Relaxed point defects in AlZnAsS (Pca21)

Each is one defect in a periodic cell, named by the atoms that it adds and removes. Nearby atoms may have rearranged, and its site needn't be the most stable one. Unless it was free, the lattice is the bulk crystal's, which may come from another functional.

Cu in place of one Zn atom (Al16As16CuS16Zn15, charge +3), relaxed in r2SCAN:
64
Lattice="-6.7689 -7.7777 6.4355 6.7689 -7.7777 6.4355 -6.7689 7.7777 6.4355" pbc="T T T"
S 0.564 -2.947 2.491
Al -0.509 -1.025 3.189
As 2.802 -6.757 5.616
As -3.965 -6.74 5.614
As -0.558 -1.01 5.614
As -3.924 1.031 5.61
S -0.591 -4.806 5.723
S -4.023 -2.89 5.697
Al -6.261 -6.685 6.43
Al 0.488 -6.725 6.432
Al -2.883 -1.004 6.42
Al -6.214 1.018 6.442
Zn -2.828 -4.815 6.545
Zn -2.751 2.923 6.542
Zn -6.146 4.871 6.547
Zn 3.985 -4.86 6.558
Cu -6.138 -2.982 6.566
Zn 0.582 -2.905 6.56
As -2.81 -8.788 8.834
As 3.963 -8.78 8.83
As -6.202 -6.745 8.849
As -2.808 -1.014 8.84
S 0.576 -10.748 8.919
As 0.562 -6.753 8.857
S -2.846 -4.81 8.922
S 3.938 -4.813 8.93
S 0.56 -2.956 8.943
S -6.221 -2.925 8.877
As -6.211 1.023 8.854
S -2.834 2.956 8.923
Al -0.493 -8.832 9.588
Al -3.879 -6.758 9.624
Al 2.883 -6.756 9.625
Al -7.267 -1.023 9.647
Al -0.499 -1.025 9.632
Al -3.893 1.022 9.62
Zn -7.36 -4.829 9.747
Zn -3.981 -10.689 9.756
Zn 2.795 -10.682 9.76
Zn -0.611 -4.862 9.768
Zn -4.001 -2.904 9.752
Zn -7.373 2.924 9.77
As -0.537 -8.851 12.046
S -0.586 -12.535 12.124
S -3.959 -10.75 12.145
As -3.883 -6.792 12.056
S -7.286 -4.821 12.142
S -3.918 -2.953 12.138
As -7.312 -0.999 12.064
As -0.548 -0.991 12.06
S -0.541 -4.837 12.154
S -10.684 -2.942 12.154
Al -6.25 -6.761 12.848
Al -9.637 -0.994 12.844
Al -2.876 -1.01 12.846
Al -2.872 -8.869 12.891
Zn -2.774 -4.854 12.992
Zn -6.151 -2.901 12.973
As -2.812 -8.79 15.296
As -6.197 -6.763 15.266
S -2.832 -4.816 15.373
Al -3.893 -6.749 16.062
Zn -3.985 -10.691 16.215
Zn -7.377 -4.87 16.179

Cu in place of one Zn atom (Al16As16CuS16Zn15, charge +2, atomic moments summing to 0.7 μB), relaxed in r2SCAN:
64
Lattice="-6.7689 -7.7777 6.4355 6.7689 -7.7777 6.4355 -6.7689 7.7777 6.4355" pbc="T T T"
S 0.56 -2.949 2.496
Al -0.507 -1.018 3.185
As -3.964 -6.75 5.615
As 2.801 -6.77 5.611
As -0.568 -1.012 5.613
As -3.937 1.026 5.606
S -0.584 -4.815 5.72
S -4.013 -2.901 5.703
Al -6.27 -6.718 6.418
Al 0.486 -6.742 6.424
Al -2.898 -1.008 6.413
Al -6.231 1.011 6.433
Zn -2.831 -4.834 6.547
Zn -2.772 2.913 6.549
Zn -6.174 4.867 6.547
Zn 3.98 -4.887 6.552
Cu -6.141 -2.997 6.574
Zn 0.578 -2.911 6.554
As -2.806 -8.784 8.835
As 3.96 -8.776 8.824
As -6.198 -6.755 8.843
As -2.81 -1.004 8.831
As -6.2 1.016 8.848
S 0.567 -10.743 8.918
As 0.568 -6.761 8.85
S -2.843 -4.809 8.935
S 3.948 -4.814 8.936
S 0.558 -2.951 8.94
S -6.225 -2.917 8.89
S -2.826 2.96 8.933
Al -0.488 -8.82 9.597
Al -3.88 -6.755 9.617
Al 2.886 -6.748 9.618
Al -7.269 -1.014 9.641
Al -0.503 -1.019 9.63
Al -3.885 1.028 9.62
Zn -3.976 -10.677 9.76
Zn 2.794 -10.666 9.764
Zn -0.603 -4.863 9.763
Zn -7.344 -4.833 9.752
Zn -4.001 -2.887 9.757
Zn -7.366 2.916 9.765
As -3.904 -6.805 12.046
S -0.572 -12.551 12.137
As -0.541 -8.844 12.05
S -7.298 -4.832 12.143
S -3.938 -2.962 12.148
As -7.335 -1 12.06
As -0.57 -0.994 12.058
S -3.954 -10.754 12.153
S -0.555 -4.845 12.155
S -10.704 -2.946 12.162
Al -9.65 -1.005 12.845
Al -2.889 -1.023 12.839
Al -2.881 -8.862 12.88
Al -6.256 -6.768 12.85
Zn -2.796 -4.877 12.99
Zn -6.175 -2.904 12.974
As -2.814 -8.785 15.287
As -6.193 -6.771 15.268
S -2.832 -4.814 15.376
Al -3.889 -6.746 16.062
Zn -3.977 -10.682 16.212
Zn -7.361 -4.873 16.199

Cu in place of one Zn atom (Al40As40CuS40Zn39, charge -1), relaxed in r2SCAN:
160
Lattice="0 15.5554 0 6.7689 7.7777 -12.8711 -13.5379 7.7777 -6.4355" pbc="T T T"
As -2.805 14.547 -16.907
As -6.194 16.569 -16.91
As -2.806 22.314 -16.909
As -6.19 24.331 -16.916
S -2.837 18.515 -16.801
S -6.211 20.369 -16.808
S -2.828 26.284 -16.798
S -6.213 28.152 -16.797
Al -7.272 14.544 -16.122
Al -0.509 14.542 -16.12
Al -3.899 16.579 -16.129
Al -7.257 22.283 -16.135
Al -0.517 22.317 -16.121
Al -3.898 24.338 -16.13
Zn -3.974 12.656 -15.976
Zn -7.337 18.485 -15.977
Zn -0.609 18.451 -15.978
Zn -4.02 20.442 -15.981
Zn -7.35 26.213 -15.977
Zn -0.589 26.229 -15.973
As -7.351 14.546 -13.689
As -0.58 14.545 -13.689
As -3.967 16.567 -13.693
As 2.805 16.559 -13.687
As -7.352 22.324 -13.694
As -0.584 22.323 -13.689
As -3.968 24.342 -13.693
As 2.805 24.343 -13.689
S -0.55 10.733 -13.577
S -3.938 12.6 -13.578
S 2.841 12.601 -13.578
S -7.323 18.509 -13.569
S -0.556 18.509 -13.579
S -3.938 20.378 -13.572
S 2.831 20.376 -13.579
S -7.322 26.287 -13.578
Al -9.645 14.542 -12.894
Al -2.875 14.544 -12.904
Al 3.947 14.54 -12.921
Al -6.262 16.571 -12.898
Al 0.514 16.57 -12.903
Al -9.64 22.321 -12.899
Al -2.879 22.317 -12.902
Al 3.899 22.319 -12.906
Al -6.263 24.343 -12.901
Al 0.513 24.346 -12.902
Zn -2.79 10.669 -12.757
Zn 4.023 10.669 -12.777
Zn -6.178 12.66 -12.753
Zn 0.612 12.663 -12.761
Zn 3.984 18.444 -12.759
Zn -2.794 18.453 -12.754
Zn -6.178 20.441 -12.754
Zn 0.594 20.437 -12.757
Zn -9.558 18.449 -12.75
Zn -9.562 26.229 -12.749
As 3.967 6.766 -10.473
As 0.585 8.787 -10.472
As -9.578 14.537 -10.468
As -2.802 14.545 -10.472
As 3.977 14.546 -10.481
As -6.188 16.562 -10.468
As 0.584 16.564 -10.472
As -9.576 22.322 -10.468
As -2.802 22.325 -10.471
As -6.188 24.344 -10.47
S -9.601 10.734 -10.361
S -2.826 10.731 -10.361
S 3.948 10.729 -10.366
S -6.215 12.599 -10.359
S 0.56 12.602 -10.365
S -9.6 18.507 -10.356
S -2.827 18.506 -10.358
S 3.943 18.507 -10.362
S -6.215 20.378 -10.356
S 0.555 20.378 -10.363
Al -3.895 8.792 -9.68
Al 2.885 8.8 -9.688
Al -7.285 14.54 -9.677
Al -0.505 14.54 -9.684
Al -10.666 16.564 -9.675
Al -3.895 16.568 -9.68
Al 2.885 16.56 -9.689
Al -7.281 22.32 -9.682
Al -0.507 22.32 -9.68
Al -10.667 24.351 -9.677
Zn -7.368 10.673 -9.531
Zn -0.582 10.676 -9.537
Zn -10.753 12.66 -9.486
Zn -3.975 12.659 -9.536
Zn 2.813 12.661 -9.55
Zn -7.362 18.449 -9.534
Zn -0.586 18.449 -9.533
Zn -10.744 20.435 -9.532
Zn -3.974 20.437 -9.536
Zn 2.799 20.434 -9.536
As -0.578 6.764 -7.253
As -3.963 8.785 -7.252
As 2.805 8.788 -7.257
As -0.58 14.545 -7.254
As -3.963 16.569 -7.251
As 2.804 16.566 -7.257
As -7.349 22.325 -7.252
As -10.74 8.789 -7.25
As -7.36 14.549 -7.25
As -10.743 16.554 -7.249
S 2.831 4.824 -7.144
S -7.323 10.73 -7.141
S -0.552 10.731 -7.143
S -10.738 12.599 -7.134
S -3.936 12.602 -7.142
S 2.836 12.601 -7.146
S -7.322 18.508 -7.14
S -0.552 18.511 -7.142
S -10.705 20.376 -7.139
S -3.937 20.379 -7.144
Al -2.871 6.763 -6.457
Al -13.049 8.832 -6.475
Al -6.261 8.795 -6.463
Al 0.512 8.788 -6.458
Al -9.673 14.505 -6.474
Al -2.874 14.543 -6.461
Al -13.056 16.522 -6.484
Al -6.261 16.565 -6.464
Al 0.512 16.57 -6.458
Al -9.649 22.324 -6.467
Zn 0.594 4.882 -6.297
Zn -9.591 10.712 -6.34
Zn -2.79 10.672 -6.315
Cu -12.912 12.617 -6.262
Zn -6.183 12.663 -6.322
Zn 0.599 12.66 -6.319
Zn -9.569 18.435 -6.321
Zn -2.788 18.454 -6.311
Zn -12.948 20.433 -6.32
Zn -6.176 20.437 -6.317
As -2.795 6.769 -4.033
As -6.188 8.789 -4.034
As 0.58 8.781 -4.033
As -2.801 14.545 -4.032
As -6.188 16.563 -4.035
As 0.577 16.571 -4.033
S -6.21 4.824 -3.924
S 0.554 4.825 -3.924
S -2.826 10.73 -3.924
S -6.215 12.598 -3.926
S 0.556 12.599 -3.927
S -2.825 18.508 -3.924
Al -0.506 6.761 -3.195
Al -3.891 8.788 -3.242
Al -0.503 14.543 -3.241
Al -3.892 16.573 -3.245
Zn -3.964 4.884 -3.092
Zn -0.584 10.667 -3.093
Zn -3.975 12.657 -3.1
Zn -0.583 2.903 -3.05
As -0.536 6.692 -0.789
As -0.573 14.55 -0.813
S -0.539 2.984 -0.698
S -0.549 10.729 -0.704

Cu in place of one Zn atom (Al40As40CuS40Zn39, atomic moments summing to 0.7 μB), relaxed in r2SCAN:
160
Lattice="0 15.5554 0 6.7689 7.7777 -12.8711 -13.5379 7.7777 -6.4355" pbc="T T T"
As -2.807 14.554 -16.905
As -6.195 16.579 -16.913
As -2.805 22.322 -16.907
As -6.188 24.339 -16.897
S -2.838 18.526 -16.802
S -6.232 20.393 -16.819
S -2.829 26.29 -16.794
S -6.213 28.159 -16.797
Al -7.275 14.55 -16.124
Al -0.51 14.542 -16.118
Al -3.899 16.585 -16.127
Al -7.273 22.311 -16.105
Al -0.512 22.315 -16.118
Al -3.89 24.346 -16.117
Zn -3.974 12.664 -15.971
Zn -7.355 18.478 -15.976
Zn -0.602 18.455 -15.976
Zn -4.012 20.451 -15.981
Zn -7.356 26.232 -15.971
Zn -0.591 26.227 -15.971
As -0.575 14.537 -13.688
As -7.344 14.55 -13.694
As 2.848 16.531 -13.684
As -3.963 16.568 -13.695
As -7.35 22.325 -13.678
As -0.581 22.314 -13.688
As -3.963 24.343 -13.686
As 2.799 24.33 -13.692
S -0.555 10.723 -13.578
S -3.935 12.603 -13.578
S 2.82 12.576 -13.578
S -7.322 18.515 -13.578
S -0.536 18.496 -13.58
S -3.935 20.375 -13.581
S 2.837 20.364 -13.577
S -7.32 26.29 -13.577
Al -9.638 14.545 -12.904
Al -2.873 14.545 -12.901
Al 3.91 14.48 -12.877
Al -6.257 16.576 -12.902
Al 0.527 16.551 -12.898
Al -9.645 22.32 -12.893
Al -2.876 22.315 -12.901
Al 3.895 22.312 -12.901
Al -6.259 24.349 -12.894
Al 0.508 24.339 -12.899
Zn 3.989 10.652 -12.759
Zn -6.174 12.664 -12.754
Zn -2.783 18.449 -12.757
Zn 3.988 18.44 -12.751
Zn -9.556 18.454 -12.751
Zn -6.171 20.437 -12.751
Zn 0.598 20.43 -12.753
Zn -9.557 26.234 -12.752
Zn -2.791 10.674 -12.75
Zn 0.588 12.647 -12.748
As 3.965 6.766 -10.472
As 0.581 8.787 -10.47
As -9.568 14.548 -10.477
As -2.803 14.544 -10.472
As 3.965 14.538 -10.455
As -6.186 16.568 -10.472
As 0.585 16.561 -10.472
As -9.576 22.327 -10.464
As -2.804 22.324 -10.471
As -6.187 24.349 -10.464
S -9.596 10.735 -10.362
S -2.828 10.73 -10.357
S 3.938 10.728 -10.362
S -6.212 12.601 -10.362
S 0.553 12.596 -10.357
S -9.596 18.512 -10.359
S -2.826 18.51 -10.363
S 3.943 18.504 -10.362
S -6.212 20.383 -10.357
S 0.558 20.379 -10.361
Al -3.893 8.792 -9.676
Al 2.877 8.793 -9.683
Al -7.275 14.542 -9.683
Al -0.509 14.537 -9.681
Al -10.654 16.57 -9.681
Al -3.892 16.571 -9.684
Al 2.876 16.568 -9.677
Al -7.278 22.323 -9.68
Al -0.509 22.319 -9.684
Al -10.667 24.355 -9.681
Zn -7.363 10.68 -9.529
Zn -0.591 10.669 -9.53
Zn 2.792 12.647 -9.53
Zn -10.738 12.666 -9.53
Zn -3.975 12.658 -9.535
Zn -7.356 18.455 -9.536
Zn -0.588 18.452 -9.542
Zn -10.743 20.438 -9.533
Zn -3.972 20.437 -9.537
Zn 2.799 20.434 -9.539
As -0.58 6.764 -7.253
As -10.746 8.808 -7.254
As 2.805 8.791 -7.252
As -7.346 14.547 -7.255
As -0.581 14.541 -7.252
As -10.717 16.574 -7.252
As -3.964 16.566 -7.256
As -7.356 22.329 -7.25
As -3.97 8.786 -7.244
S -10.757 12.651 -7.161
As 2.805 16.568 -7.249
S -0.554 18.508 -7.15
S 2.835 4.827 -7.148
S -7.34 10.743 -7.136
S -0.552 10.727 -7.135
S -3.937 12.599 -7.143
S 2.831 12.601 -7.138
S -7.318 18.514 -7.143
S -10.705 20.387 -7.142
S -3.939 20.376 -7.143
Al -2.873 6.757 -6.463
Al -13.046 8.832 -6.473
Al -6.27 8.8 -6.461
Al 0.512 8.785 -6.46
Al -9.644 14.539 -6.467
Al -2.876 14.541 -6.464
Al -13.003 16.539 -6.451
Al -6.259 16.57 -6.465
Al 0.508 16.569 -6.464
Al -9.653 22.336 -6.463
Zn 0.598 4.875 -6.325
Zn -9.601 10.721 -6.331
Zn -2.791 10.672 -6.317
Cu -12.898 12.569 -6.277
Zn -6.176 12.662 -6.318
Zn 0.594 12.657 -6.314
Zn -2.79 18.45 -6.318
Zn -9.554 18.464 -6.314
Zn -12.941 20.434 -6.317
Zn -6.177 20.443 -6.318
As -2.798 6.758 -4.027
As -6.183 8.789 -4.029
As 0.584 8.775 -4.024
As -2.805 14.539 -4.035
As -6.191 16.563 -4.036
As 0.576 16.561 -4.036
S -6.216 4.824 -3.926
S 0.562 4.799 -3.941
S -2.824 10.726 -3.924
S -6.213 12.598 -3.925
S 0.555 12.591 -3.921
S -2.835 18.505 -3.929
Al -0.488 6.729 -3.261
Al -3.883 8.786 -3.246
Al -0.51 14.536 -3.246
Al -3.897 16.565 -3.249
Zn -0.602 2.885 -3.085
Zn -3.979 4.871 -3.1
Zn -0.587 10.664 -3.095
Zn -3.974 12.653 -3.1
As -0.55 6.697 -0.813
As -0.578 14.551 -0.816
S -0.574 3.001 -0.719
S -0.54 10.707 -0.701
